Relaxed point defects in TiSnO4 (Pmn21)

Each is one defect in a periodic cell, named by the atoms that it adds and removes. Nearby atoms may have rearranged, and its site needn't be the most stable one. Unless it was free, the lattice is the bulk crystal's, which may come from another functional.

One O vacancy (O63Sn16Ti16, charge +2), loosely relaxed in r2SCAN:
95
Lattice="-6.1533 0 -9.3582 -6.1533 0 9.3582 -6.1533 9.3729 0" pbc="T T T"
Sn -7.683 3.458 -7.023
Ti -10.845 8.237 -7.035
O -9.229 4.407 -6.113
O -12.304 9.126 -6.115
O -10.779 6.854 -5.644
O -7.683 2.005 -5.535
Ti -6.153 1.158 -4.665
Sn -12.305 5.888 -4.679
Sn -9.23 5.911 -4.699
Ti -9.213 1.162 -4.624
O -7.687 0.249 -3.763
O -4.618 0.25 -3.764
O -10.761 4.925 -3.775
O -7.69 4.969 -3.765
O -9.193 2.513 -3.296
O -6.152 2.522 -3.274
O -12.306 7.343 -3.185
O -9.244 7.363 -3.21
Sn -10.753 3.409 -2.393
Ti -13.84 8.283 -2.364
Ti -10.77 8.283 -2.364
Sn -7.689 3.491 -2.313
Sn -4.615 3.49 -2.311
Ti -7.692 8.243 -2.335
O -12.306 4.321 -1.489
O -12.306 9.152 -1.457
O -9.267 4.422 -1.411
O -6.153 4.428 -1.411
O -15.381 9.12 -1.439
O -9.23 9.12 -1.439
O -10.757 1.974 -0.898
O -7.699 1.989 -0.859
O -4.605 1.989 -0.858
O -13.805 6.915 -0.877
O -10.805 6.916 -0.877
O -7.697 6.864 -0.945
Sn -12.303 5.78 -0.175
Ti -12.318 1.09 -0.007
Ti -9.253 1.108 -0.026
Ti -6.163 1.092 -0.007
Ti -3.076 1.106 -0.021
Sn -15.372 5.945 0.023
Sn -9.242 5.942 0.022
Sn -6.151 5.897 -0.01
O -10.781 0.231 0.901
O -7.665 0.177 0.922
O -4.631 0.176 0.92
O -1.523 0.231 0.902
O -7.704 4.961 0.915
O -4.601 4.96 0.916
O -13.793 5.042 0.964
O -10.817 5.041 0.966
O -12.305 2.534 1.345
O -9.245 2.5 1.37
O -6.151 2.497 1.365
O -3.059 2.501 1.37
O -15.387 7.412 1.508
O -9.219 7.41 1.507
O -6.155 7.355 1.457
Sn -7.692 3.441 2.319
Sn -4.612 3.443 2.32
Sn -10.773 3.458 2.336
Ti -7.628 8.227 2.317
Ti -14.06 8.422 2.477
Ti -10.556 8.429 2.485
O -12.302 9.011 3.142
O -9.227 4.406 3.246
O -6.152 4.392 3.25
O -12.305 4.405 3.276
O -15.487 9.167 3.281
O -9.124 9.167 3.284
O -13.835 6.867 3.659
O -10.773 6.867 3.655
O -7.68 6.853 3.715
O -7.695 1.941 3.775
O -4.609 1.942 3.774
O -10.775 2.004 3.824
Ti -6.153 1.07 4.656
Ti -9.244 1.161 4.734
Sn -12.303 5.928 4.662
Sn -9.23 5.909 4.661
O -7.7 0.215 5.552
O -4.605 0.215 5.552
O -7.697 4.925 5.584
O -10.767 4.967 5.596
O -6.153 2.461 6.017
O -9.266 2.512 6.061
O -12.306 7.372 6.144
O -9.214 7.363 6.149
Sn -7.706 3.408 6.968
Ti -10.766 8.243 7.021
O -9.19 4.424 7.949
O -12.306 9.125 7.909
O -10.762 6.866 8.413
O -7.701 1.973 8.461

One Ti vacancy (O64Sn16Ti15, charge -4), loosely relaxed in r2SCAN:
95
Lattice="-6.1533 0 -9.3582 -6.1533 0 9.3582 -6.1533 9.3729 0" pbc="T T T"
Ti -10.78 8.334 -7.079
Sn -7.661 3.421 -7.049
O -9.206 4.405 -6.109
O -12.307 9.137 -6.099
O -10.754 6.849 -5.653
O -7.695 1.976 -5.536
Ti -9.223 1.089 -4.683
Ti -6.153 1.116 -4.684
Sn -9.226 5.921 -4.69
Sn -12.307 5.951 -4.71
O -7.682 0.249 -3.756
O -4.624 0.249 -3.757
O -10.781 4.934 -3.796
O -7.696 4.947 -3.751
O -9.211 2.549 -3.352
O -6.154 2.531 -3.31
O -12.307 7.361 -3.214
O -9.269 7.352 -3.208
Sn -10.765 3.46 -2.362
Ti -13.88 8.241 -2.35
Sn -7.697 3.448 -2.326
Sn -4.61 3.448 -2.326
Ti -10.733 8.241 -2.349
Ti -7.626 8.337 -2.277
O -9.221 4.488 -1.469
O -12.307 4.433 -1.447
O -6.154 4.449 -1.433
O -15.355 9.096 -1.436
O -12.306 9.112 -1.43
O -9.259 9.097 -1.436
O -10.519 2.069 -0.954
O -7.651 2.007 -0.87
O -4.655 2.007 -0.87
O -13.828 6.855 -0.944
O -10.785 6.854 -0.945
O -7.694 6.882 -0.929
Ti -6.153 1.069 -0.018
Ti -9.331 1.167 -0.043
Ti -2.976 1.167 -0.042
Sn -15.381 5.927 -0.002
Sn -12.306 5.892 0.011
Sn -9.233 5.926 -0.002
Sn -6.154 5.93 0.005
O -7.618 0.216 0.95
O -13.859 4.939 0.896
O -10.755 4.938 0.895
O -7.692 4.952 0.91
O -4.616 4.953 0.91
O -10.516 0.16 1.003
O -4.688 0.217 0.951
O -1.79 0.16 1.003
O -12.307 2.532 1.419
O -9.204 2.514 1.408
O -6.154 2.526 1.397
O -3.103 2.516 1.407
O -15.331 7.317 1.51
O -12.306 7.326 1.505
O -9.285 7.316 1.509
O -6.154 7.388 1.462
Sn -10.799 3.42 2.309
Sn -7.692 3.454 2.347
Sn -4.615 3.454 2.346
Ti -13.858 8.274 2.306
Ti -10.76 8.271 2.302
Ti -7.685 8.337 2.282
O -9.255 4.406 3.249
O -6.153 4.435 3.245
O -12.307 4.448 3.281
O -15.348 9.115 3.312
O -12.308 9.118 3.304
O -9.263 9.113 3.313
O -7.706 6.848 3.705
O -10.766 1.976 3.822
O -7.679 2.002 3.826
O -4.628 2.001 3.825
O -13.838 6.87 3.75
O -10.775 6.871 3.751
Ti -9.236 1.09 4.676
Ti -6.153 1.087 4.661
Sn -12.306 5.922 4.691
Sn -9.236 5.921 4.668
O -7.703 0.256 5.614
O -4.604 0.255 5.614
O -10.764 4.947 5.608
O -7.679 4.934 5.561
O -9.25 2.549 6.007
O -6.153 2.503 6.066
O -12.307 7.352 6.158
O -9.191 7.352 6.15
Sn -7.696 3.46 6.996
Ti -10.834 8.337 7.08
O -9.239 4.488 7.889
O -12.306 9.098 7.857
O -7.941 2.07 8.404
O -10.767 6.882 8.429

One Sn vacancy (O64Sn15Ti16, charge -4), loosely relaxed in r2SCAN:
95
Lattice="-6.1533 0 -9.3582 -6.1533 0 9.3582 -6.1533 9.3729 0" pbc="T T T"
Sn -7.69 3.482 -7.043
Ti -10.757 8.277 -7.027
O -9.255 4.4 -6.06
O -12.304 9.142 -6.111
O -7.703 2.027 -5.557
O -10.774 6.863 -5.649
Ti -9.205 1.092 -4.688
Ti -6.153 1.085 -4.67
Sn -12.307 5.927 -4.676
Sn -9.231 5.93 -4.693
O -7.694 0.289 -3.793
O -4.611 0.29 -3.797
O -10.761 4.976 -3.775
O -7.703 4.964 -3.753
O -9.259 2.524 -3.283
O -6.153 2.53 -3.293
O -9.2 7.403 -3.256
O -12.305 7.404 -3.249
Sn -10.796 3.489 -2.318
Sn -7.704 3.456 -2.347
Sn -4.602 3.455 -2.347
Ti -13.819 8.178 -2.253
Ti -10.772 8.168 -2.258
Ti -7.697 8.253 -2.321
O -12.307 4.393 -1.463
O -15.425 9.18 -1.456
O -9.191 9.18 -1.454
O -9.221 4.427 -1.433
O -6.153 4.427 -1.435
O -12.308 9.171 -1.445
O -13.96 6.962 -1.023
O -10.657 6.962 -1.015
O -7.693 2.009 -0.867
O -4.615 2.009 -0.866
O -7.727 6.853 -0.942
O -10.772 1.991 -0.848
Ti -12.307 1.132 0.004
Ti -9.238 1.107 -0.009
Ti -6.151 1.088 -0.019
Ti -3.069 1.103 -0.007
Sn -15.259 5.874 0.037
Sn -9.351 5.873 0.038
Sn -6.152 5.933 -0.005
O -10.76 0.226 0.903
O -7.688 0.228 0.881
O -4.622 0.225 0.88
O -1.547 0.224 0.902
O -7.693 4.947 0.912
O -4.611 4.946 0.91
O -13.867 4.889 0.963
O -10.745 4.894 0.968
O -12.307 2.432 1.43
O -9.211 2.461 1.398
O -6.154 2.503 1.373
O -3.097 2.457 1.401
O -15.389 7.379 1.481
O -12.317 7.424 1.498
O -9.227 7.378 1.482
O -6.147 7.381 1.47
Sn -10.77 3.482 2.314
Sn -7.693 3.451 2.335
Sn -4.614 3.452 2.335
Ti -13.789 8.205 2.275
Ti -10.866 8.189 2.263
Ti -7.738 8.279 2.337
O -12.306 9.133 3.249
O -12.307 4.367 3.331
O -9.205 4.398 3.298
O -6.153 4.426 3.255
O -15.403 9.135 3.253
O -9.193 9.139 3.259
O -13.837 6.848 3.711
O -10.78 6.847 3.709
O -7.686 6.861 3.708
O -10.753 2.024 3.798
O -7.684 1.996 3.791
O -4.621 1.997 3.792
Ti -9.254 1.09 4.668
Ti -6.152 1.107 4.686
Sn -12.308 5.902 4.68
Sn -9.232 5.929 4.663
O -7.683 0.236 5.579
O -4.623 0.238 5.577
O -10.76 4.965 5.604
O -7.7 4.978 5.583
O -6.154 2.483 6.028
O -9.201 2.524 6.074
O -9.27 7.404 6.097
O -12.308 7.357 6.153
Sn -7.666 3.49 7.041
Ti -10.74 8.242 7.027
O -9.24 4.428 7.924
O -12.313 9.124 7.939
O -10.732 6.854 8.413
O -7.69 1.992 8.512

One Sn vacancy (O64Sn15Ti16, charge -3, atomic moments summing to 0.8 μB), loosely relaxed in r2SCAN:
95
Lattice="-6.1533 0 -9.3582 -6.1533 0 9.3582 -6.1533 9.3729 0" pbc="T T T"
Sn -7.69 3.458 -7.04
Ti -10.76 8.272 -7.02
O -9.241 4.423 -6.09
O -12.305 9.135 -6.11
O -7.706 2.025 -5.553
O -10.77 6.859 -5.642
Ti -9.205 1.089 -4.689
Ti -6.152 1.07 -4.65
Sn -12.307 5.929 -4.68
Sn -9.231 5.928 -4.686
O -7.695 0.284 -3.793
O -4.612 0.284 -3.795
O -10.773 4.966 -3.757
O -7.701 4.956 -3.758
O -9.25 2.522 -3.282
O -6.153 2.526 -3.293
O -9.199 7.401 -3.251
O -12.306 7.401 -3.247
Sn -10.786 3.468 -2.316
Sn -7.697 3.454 -2.343
Sn -4.609 3.453 -2.345
Ti -13.821 8.18 -2.253
Ti -10.777 8.172 -2.256
Ti -7.699 8.251 -2.329
O -15.426 9.18 -1.453
O -9.19 9.179 -1.452
O -9.23 4.423 -1.433
O -6.152 4.43 -1.434
O -12.306 4.456 -1.431
O -12.308 9.173 -1.443
O -13.949 6.957 -1.021
O -10.667 6.957 -1.015
O -7.694 2.01 -0.865
O -4.614 2.01 -0.864
O -7.727 6.853 -0.945
O -10.783 2.003 -0.846
Ti -12.306 1.107 0
Ti -9.228 1.099 -0.005
Ti -6.152 1.093 -0.019
Ti -3.077 1.098 -0.005
Sn -15.265 5.883 0.025
Sn -9.345 5.883 0.023
Sn -6.152 5.933 -0.003
O -10.757 0.224 0.904
O -7.693 0.229 0.885
O -4.618 0.227 0.884
O -1.549 0.222 0.903
O -13.836 4.866 0.918
O -10.777 4.869 0.92
O -7.703 4.953 0.902
O -4.602 4.952 0.901
O -12.308 2.433 1.423
O -9.214 2.469 1.395
O -6.154 2.509 1.373
O -3.094 2.466 1.396
O -15.38 7.365 1.484
O -12.315 7.424 1.509
O -9.235 7.363 1.484
O -6.147 7.378 1.473
Sn -10.773 3.455 2.318
Sn -7.694 3.458 2.328
Sn -4.613 3.458 2.327
Ti -13.787 8.204 2.282
Ti -10.862 8.195 2.275
Ti -7.734 8.276 2.341
O -6.154 4.434 3.248
O -12.307 4.38 3.302
O -9.222 4.424 3.264
O -15.403 9.134 3.255
O -12.306 9.147 3.256
O -9.197 9.136 3.257
O -13.838 6.849 3.715
O -10.778 6.849 3.713
O -7.69 6.857 3.714
O -10.753 2.023 3.803
O -7.686 2.014 3.802
O -4.62 2.013 3.802
Ti -9.253 1.083 4.665
Ti -6.153 1.111 4.678
Sn -12.308 5.905 4.676
Sn -9.231 5.927 4.67
O -7.677 0.25 5.585
O -4.629 0.251 5.584
O -10.761 4.956 5.599
O -7.69 4.966 5.6
O -9.209 2.521 6.075
O -6.153 2.513 6.054
O -9.268 7.402 6.103
O -12.308 7.358 6.153
Sn -7.674 3.467 7.043
Ti -10.744 8.245 7.024
O -9.23 4.424 7.924
O -12.311 9.122 7.941
O -10.731 6.853 8.411
O -7.679 2.003 8.514

One interstitial O atom (O65Sn16Ti16, charge -2), loosely relaxed in r2SCAN:
97
Lattice="-6.1533 0 -9.3582 -6.1533 0 9.3582 -6.1533 9.3729 0" pbc="T T T"
Ti -10.794 8.203 -7.091
Sn -7.696 3.48 -6.981
O -12.123 9.257 -6.235
O -9.238 4.445 -6.079
O -10.77 6.874 -5.615
O -7.696 2.022 -5.515
O -13.853 8.968 -4.795
Sn -12.31 5.925 -4.669
Ti -9.128 1.015 -4.58
Ti -6.263 1.007 -4.574
Sn -9.231 5.937 -4.65
O -4.648 0.25 -3.737
O -10.782 5.013 -3.714
O -7.696 4.965 -3.74
O -9.298 2.623 -3.371
O -6.088 2.626 -3.374
O -12.325 7.416 -3.213
O -9.22 7.4 -3.191
O -7.69 0.829 -3.087
Ti -13.845 8.35 -2.497
Sn -7.693 3.387 -2.37
Ti -7.692 8.299 -2.399
Sn -10.772 3.492 -2.31
Sn -4.612 3.489 -2.309
Ti -10.751 8.315 -2.265
O -12.323 4.437 -1.403
O -9.205 4.417 -1.404
O -6.181 4.417 -1.407
O -15.441 9.117 -1.372
O -12.251 9.118 -1.369
O -9.247 9.147 -1.399
O -13.847 6.913 -0.978
O -10.757 6.852 -0.958
O -7.694 6.886 -0.926
O -10.769 2.028 -0.844
O -7.691 2.038 -0.798
O -4.615 2.028 -0.843
Ti -12.331 1.103 0.047
Ti -9.247 1.116 0.007
Ti -6.164 1.116 0.012
Sn -9.216 5.923 0.019
Sn -6.17 5.923 0.018
Sn -15.367 5.956 -0.004
Sn -12.327 5.957 -0.006
Ti -3.087 1.102 0.058
O -10.75 0.256 0.888
O -7.691 0.262 0.936
O -4.631 0.255 0.885
O -13.846 4.967 0.931
O -10.781 4.968 0.924
O -4.607 4.966 0.924
O -1.542 0.268 0.97
O -7.693 4.954 0.955
O -12.317 2.527 1.41
O -9.235 2.52 1.413
O -6.149 2.52 1.417
O -3.07 2.527 1.407
O -15.369 7.387 1.472
O -12.325 7.388 1.47
O -9.254 7.387 1.498
O -6.134 7.389 1.496
Ti -10.746 8.197 2.277
Sn -10.775 3.46 2.356
Sn -7.695 3.462 2.367
Sn -4.607 3.461 2.36
Ti -13.843 8.328 2.398
Ti -7.694 8.427 2.634
O -9.423 9.259 3.119
O -12.301 4.442 3.277
O -9.246 4.413 3.289
O -6.142 4.412 3.289
O -15.345 9.139 3.287
O -12.346 9.139 3.284
O -7.695 6.719 3.598
O -13.845 6.86 3.739
O -10.771 6.872 3.745
O -10.747 2.01 3.836
O -7.693 2.019 3.843
O -4.638 2.01 3.838
Ti -9.29 1.149 4.643
Ti -6.102 1.147 4.651
Sn -12.311 5.932 4.711
Sn -9.23 5.922 4.691
O -4.588 0.248 5.622
O -7.687 0.266 5.647
O -10.758 5.01 5.643
O -7.692 4.969 5.619
O -9.236 2.526 6.088
O -6.149 2.529 6.087
O -9.217 7.411 6.147
O -12.319 7.396 6.169
Sn -7.694 3.443 7.038
Ti -10.784 8.31 7.086
O -9.216 4.437 7.956
O -12.291 9.144 7.963
O -10.782 6.852 8.402
O -7.687 1.993 8.517

One interstitial O atom (O65Sn16Ti16, charge -1, atomic moments summing to 0.9 μB), loosely relaxed in r2SCAN:
97
Lattice="-6.1533 0 -9.3582 -6.1533 0 9.3582 -6.1533 9.3729 0" pbc="T T T"
Ti -10.792 8.213 -7.093
Sn -7.692 3.471 -6.975
O -12.17 9.245 -6.238
O -9.239 4.443 -6.084
O -10.779 6.889 -5.621
O -7.694 2.021 -5.51
Sn -12.312 5.927 -4.678
Sn -9.238 5.947 -4.667
Ti -9.171 1.055 -4.589
Ti -6.22 1.052 -4.587
O -13.854 9.021 -4.647
O -4.659 0.245 -3.738
O -10.78 5.006 -3.732
O -7.695 4.994 -3.749
O -9.27 2.623 -3.351
O -6.116 2.625 -3.353
O -12.331 7.382 -3.183
O -9.222 7.401 -3.194
O -7.688 0.752 -3.125
Sn -7.692 3.471 -2.352
Ti -13.846 8.22 -2.384
Ti -7.693 8.279 -2.394
Sn -10.773 3.495 -2.321
Sn -4.613 3.494 -2.321
Ti -10.752 8.308 -2.254
O -12.322 4.439 -1.408
O -9.222 4.438 -1.402
O -6.163 4.438 -1.402
O -15.434 9.099 -1.36
O -12.258 9.099 -1.357
O -9.248 9.145 -1.402
O -10.766 2.027 -0.858
O -7.689 2.014 -0.872
O -4.613 2.026 -0.857
O -13.847 6.886 -0.948
O -10.765 6.851 -0.947
O -7.694 6.885 -0.934
Ti -12.326 1.119 0.034
Ti -9.252 1.119 0.005
Ti -6.167 1.117 0.008
Ti -3.092 1.122 0.035
Sn -15.382 5.926 0.019
Sn -12.313 5.926 0.019
Sn -9.217 5.932 0.026
Sn -6.171 5.932 0.026
O -10.75 0.263 0.889
O -7.691 0.272 0.924
O -4.629 0.265 0.887
O -1.537 0.264 0.949
O -13.847 4.957 0.936
O -10.767 4.959 0.936
O -7.694 4.959 0.95
O -4.62 4.959 0.936
O -12.315 2.523 1.407
O -9.231 2.52 1.404
O -6.154 2.519 1.405
O -3.07 2.525 1.407
O -15.373 7.388 1.467
O -12.32 7.389 1.466
O -9.246 7.399 1.488
O -6.141 7.4 1.488
Ti -10.748 8.211 2.267
Sn -10.774 3.453 2.363
Sn -7.693 3.464 2.36
Sn -4.613 3.453 2.365
Ti -13.846 8.325 2.389
Ti -7.693 8.444 2.569
O -9.371 9.247 3.116
O -12.3 4.444 3.275
O -9.24 4.413 3.283
O -6.147 4.414 3.284
O -15.352 9.144 3.276
O -12.341 9.144 3.275
O -7.694 6.79 3.632
O -13.847 6.871 3.727
O -10.763 6.889 3.738
O -10.761 2 3.843
O -7.694 2.013 3.839
O -4.624 2 3.844
Ti -9.27 1.135 4.655
Ti -6.12 1.134 4.658
Sn -12.303 5.945 4.692
Sn -9.229 5.926 4.68
O -4.576 0.244 5.62
O -7.692 0.264 5.635
O -10.761 5.005 5.627
O -7.694 4.967 5.606
O -9.238 2.524 6.081
O -6.147 2.526 6.08
O -12.318 7.399 6.165
O -9.211 7.379 6.177
Sn -7.693 3.449 7.025
Ti -10.785 8.306 7.101
O -9.216 4.438 7.951
O -12.29 9.143 7.958
O -10.776 6.851 8.413
O -7.687 2 8.508

One interstitial Ti atom (O64Sn16Ti17, charge +4), loosely relaxed in r2SCAN:
97
Lattice="-6.1533 0 -9.3582 -6.1533 0 9.3582 -6.1533 9.3729 0" pbc="T T T"
Sn -7.689 3.47 -7.02
Ti -10.858 8.195 -7.008
O -9.249 4.346 -6.08
O -12.309 9.093 -6.083
O -7.691 1.971 -5.559
O -10.755 6.819 -5.633
Sn -9.26 5.783 -4.66
Sn -12.314 5.89 -4.67
Ti -9.182 1.121 -4.628
Ti -6.185 1.112 -4.623
O -7.69 0.268 -3.756
O -4.598 0.288 -3.774
O -7.692 4.904 -3.735
O -10.794 4.978 -3.675
O -9.048 7.496 -3.404
O -9.25 2.517 -3.307
O -6.133 2.516 -3.306
O -12.327 7.4 -3.237
Sn -7.691 3.419 -2.318
Sn -10.76 3.468 -2.286
Sn -4.624 3.469 -2.286
Ti -13.842 8.229 -2.329
Ti -10.829 8.296 -2.349
Ti -7.682 8.356 -1.982
O -12.272 9.118 -1.45
O -12.32 4.371 -1.377
O -9.209 4.385 -1.381
O -6.173 4.384 -1.38
O -15.415 9.117 -1.449
O -9.29 9.073 -1.361
O -10.742 6.813 -1.045
O -7.691 1.949 -0.888
O -10.778 1.973 -0.862
O -4.602 1.973 -0.863
O -7.691 6.835 -0.926
O -13.844 6.893 -0.943
Ti -9.28 1.168 -0.012
Ti -6.102 1.168 -0.011
Sn -15.392 5.9 -0.042
Sn -12.296 5.899 -0.045
Sn -9.242 5.891 0.01
Sn -6.141 5.888 0.01
Ti -12.311 1.111 0.088
Ti -3.07 1.111 0.084
O -1.538 0.214 0.927
O -7.69 0.251 0.884
O -13.843 5.006 0.946
O -10.781 4.976 0.926
O -4.6 4.975 0.926
O -10.738 0.268 0.981
O -4.645 0.268 0.982
O -7.692 4.997 0.962
O -12.315 2.524 1.364
O -9.213 2.529 1.359
O -6.171 2.53 1.357
O -3.065 2.523 1.362
O -15.426 7.393 1.415
O -12.26 7.392 1.411
O -9.259 7.382 1.474
O -6.125 7.38 1.47
Ti -13.842 8.194 1.971
Sn -10.763 3.474 2.291
Sn -7.692 3.483 2.345
Sn -4.62 3.469 2.29
Ti -10.688 8.198 2.355
Ti -7.697 8.271 2.43
O -12.287 4.351 3.279
O -9.247 4.382 3.291
O -6.135 4.382 3.289
O -9.227 9.093 3.275
O -15.189 9.004 3.455
O -12.504 8.998 3.454
O -13.845 6.689 3.644
O -10.785 1.977 3.737
O -4.597 1.972 3.735
O -10.782 6.821 3.727
O -7.692 6.829 3.701
O -7.69 2.009 3.826
Ti -9.334 1.332 4.647
Ti -6.036 1.312 4.655
Sn -12.277 5.789 4.703
Sn -9.223 5.89 4.689
Ti -13.86 8.335 4.672
O -4.628 0.284 5.585
O -7.691 4.954 5.634
O -10.744 4.979 5.683
O -7.69 0.391 5.793
O -12.492 7.497 5.964
O -9.254 2.57 6.053
O -6.128 2.567 6.051
O -9.207 7.398 6.121
Sn -7.69 3.433 7.047
Ti -10.699 8.292 7.006
O -9.214 4.371 7.98
O -12.239 9.075 8.002
O -10.793 6.812 8.315
O -7.691 1.916 8.472

One interstitial Sn atom (O64Sn17Ti16, charge +4), loosely relaxed in r2SCAN:
97
Lattice="-6.1533 0 -9.3582 -6.1533 0 9.3582 -6.1533 9.3729 0" pbc="T T T"
Sn -7.69 3.392 -7.109
Ti -10.82 8.165 -7
O -9.19 4.358 -6.165
O -12.271 9.106 -6.137
O -10.757 6.781 -5.695
O -7.693 1.949 -5.584
Ti -9.183 1.083 -4.677
Ti -6.181 1.078 -4.672
Sn -9.251 5.779 -4.749
Sn -12.294 5.888 -4.735
O -10.81 4.792 -3.865
O -7.69 0.193 -3.814
O -4.611 0.244 -3.785
O -7.692 5.024 -3.679
O -9.208 2.468 -3.31
O -6.174 2.469 -3.313
O -9.449 7.216 -3.284
O -12.287 7.34 -3.237
Sn -7.693 7.743 -2.594
Sn -10.781 3.357 -2.364
Sn -4.603 3.358 -2.364
Ti -10.889 8.222 -2.398
Sn -7.69 3.453 -2.33
Ti -13.848 8.267 -2.296
O -9.059 9.275 -1.569
O -12.2 4.508 -1.464
O -15.345 9.107 -1.469
O -12.347 9.106 -1.468
O -9.266 4.373 -1.444
O -6.117 4.373 -1.444
O -13.846 6.817 -1.011
O -10.767 1.933 -0.853
O -4.616 1.932 -0.855
O -7.691 1.975 -0.869
O -7.691 6.767 -0.909
O -10.733 6.945 -0.902
Ti -9.189 1.119 0.011
Ti -6.189 1.12 0.008
Sn -9.243 5.835 0.004
Sn -6.137 5.837 0.003
Sn -15.402 5.947 0.006
Sn -12.292 5.947 0.007
Ti -12.184 1.018 0.167
Ti -3.194 1.015 0.169
O -13.846 4.879 0.808
O -10.734 0.144 0.873
O -4.648 0.144 0.872
O -7.692 0.213 0.902
O -1.538 0.234 0.886
O -10.791 4.935 0.916
O -7.69 4.87 0.878
O -4.592 4.934 0.918
O -12.263 2.438 1.404
O -3.119 2.438 1.403
O -9.242 2.453 1.386
O -6.142 2.452 1.385
O -15.341 7.333 1.5
O -12.348 7.334 1.5
O -9.207 7.334 1.468
O -6.175 7.335 1.467
Sn -7.691 3.412 2.32
Sn -10.753 3.463 2.327
Sn -4.632 3.463 2.326
Ti -13.847 8.189 2.328
Ti -7.695 8.219 2.339
Ti -10.722 8.165 2.359
O -12.346 4.358 3.196
O -9.207 4.408 3.209
O -6.176 4.408 3.209
O -15.421 9.111 3.218
O -12.266 9.111 3.217
O -9.264 9.106 3.221
O -10.781 6.781 3.662
O -7.692 6.875 3.727
O -10.76 2.02 3.815
O -7.692 1.959 3.807
O -4.621 2.022 3.814
O -13.844 6.868 3.807
Ti -9.303 1.079 4.491
Ti -6.063 1.074 4.498
Sn -12.285 5.779 4.61
Sn -9.244 5.889 4.623
O -7.693 0.075 5.471
O -10.726 4.792 5.493
O -7.693 4.977 5.525
O -4.625 0.244 5.572
O -12.092 7.217 6.075
O -9.252 7.342 6.12
O -9.059 2.365 6.221
O -6.324 2.365 6.22
Ti -10.653 8.225 6.959
Ti -7.69 1.054 7.11
Sn -7.692 3.782 7.094
O -12.475 9.277 7.789
O -9.338 4.507 7.895
O -10.804 6.947 8.455
O -7.692 2.175 8.566

One interstitial Sn atom (O64Sn17Ti16, charge +2), loosely relaxed in r2SCAN:
97
Lattice="-6.1533 0 -9.3582 -6.1533 0 9.3582 -6.1533 9.3729 0" pbc="T T T"
Sn -7.695 3.459 -7.043
Ti -10.698 8.224 -7.047
O -9.25 4.372 -6.072
O -12.332 9.128 -6.147
O -10.816 6.879 -5.653
O -7.69 2.132 -5.424
Ti -9.356 0.88 -4.686
Ti -5.999 0.902 -4.706
Sn -12.325 5.895 -4.699
Sn -9.268 5.977 -4.748
O -7.694 5.09 -3.855
O -4.543 0.138 -3.84
O -7.692 0.292 -3.774
O -10.77 4.968 -3.779
Sn -7.695 3.116 -3.632
O -9.548 2.375 -3.466
O -5.843 2.375 -3.456
O -12.339 7.383 -3.245
O -9.221 7.354 -3.205
Ti -13.84 8.199 -2.387
Ti -7.689 8.256 -2.399
Sn -10.808 3.46 -2.347
Sn -4.58 3.461 -2.345
Ti -10.74 8.242 -2.316
O -12.276 9.113 -1.451
O -12.341 4.398 -1.423
O -15.418 9.112 -1.449
O -9.252 9.111 -1.44
O -9.455 4.573 -1.347
O -5.937 4.57 -1.345
Sn -7.696 3.664 -1.045
O -13.848 6.864 -0.958
O -10.841 6.912 -0.957
O -10.77 1.977 -0.87
O -4.617 1.977 -0.87
O -7.694 6.869 -0.939
O -7.694 1.715 -0.808
Ti -9.28 0.949 0.023
Ti -6.102 0.954 0.018
Ti -12.32 1.123 -0.03
Ti -3.064 1.121 -0.027
Sn -15.368 5.885 -0.008
Sn -12.327 5.886 -0.01
Sn -9.3 6.069 0.028
Sn -6.089 6.067 0.028
O -7.696 4.817 0.703
O -10.808 0.218 0.926
O -4.582 0.218 0.927
O -1.541 0.234 0.89
O -13.847 4.963 0.94
O -7.694 0.161 0.956
O -10.784 5.013 0.966
O -4.605 5.011 0.966
O -9.203 2.547 1.273
O -6.187 2.549 1.272
O -12.322 2.502 1.366
O -3.068 2.501 1.367
O -15.418 7.362 1.447
O -12.277 7.362 1.448
O -9.218 7.385 1.5
O -6.17 7.384 1.5
Sn -10.762 3.435 2.293
Sn -4.628 3.435 2.295
Ti -10.842 8.225 2.311
Ti -7.693 8.283 2.329
Sn -7.695 3.404 2.356
Ti -13.846 8.28 2.374
O -9.219 4.406 3.214
O -6.171 4.409 3.212
O -15.374 9.077 3.241
O -12.32 9.074 3.243
O -9.209 9.131 3.21
O -12.293 4.373 3.285
O -10.687 1.9 3.7
O -4.705 1.9 3.7
O -13.848 6.846 3.652
O -10.726 6.878 3.705
O -7.696 6.85 3.697
O -7.691 1.948 3.768
Sn -12.275 5.977 4.609
Ti -9.205 1.128 4.662
Ti -6.158 1.136 4.654
Sn -9.218 5.894 4.661
O -4.685 0.136 5.519
O -7.698 0.217 5.577
O -7.694 4.921 5.572
O -10.774 4.968 5.581
O -9.213 2.489 6.031
O -6.175 2.487 6.034
O -9.201 7.385 6.114
O -12.32 7.355 6.152
Sn -7.694 3.438 6.991
Ti -10.791 8.241 7.044
O -9.2 4.398 7.935
O -12.289 9.111 7.917
O -10.701 6.909 8.401
O -7.695 1.974 8.46
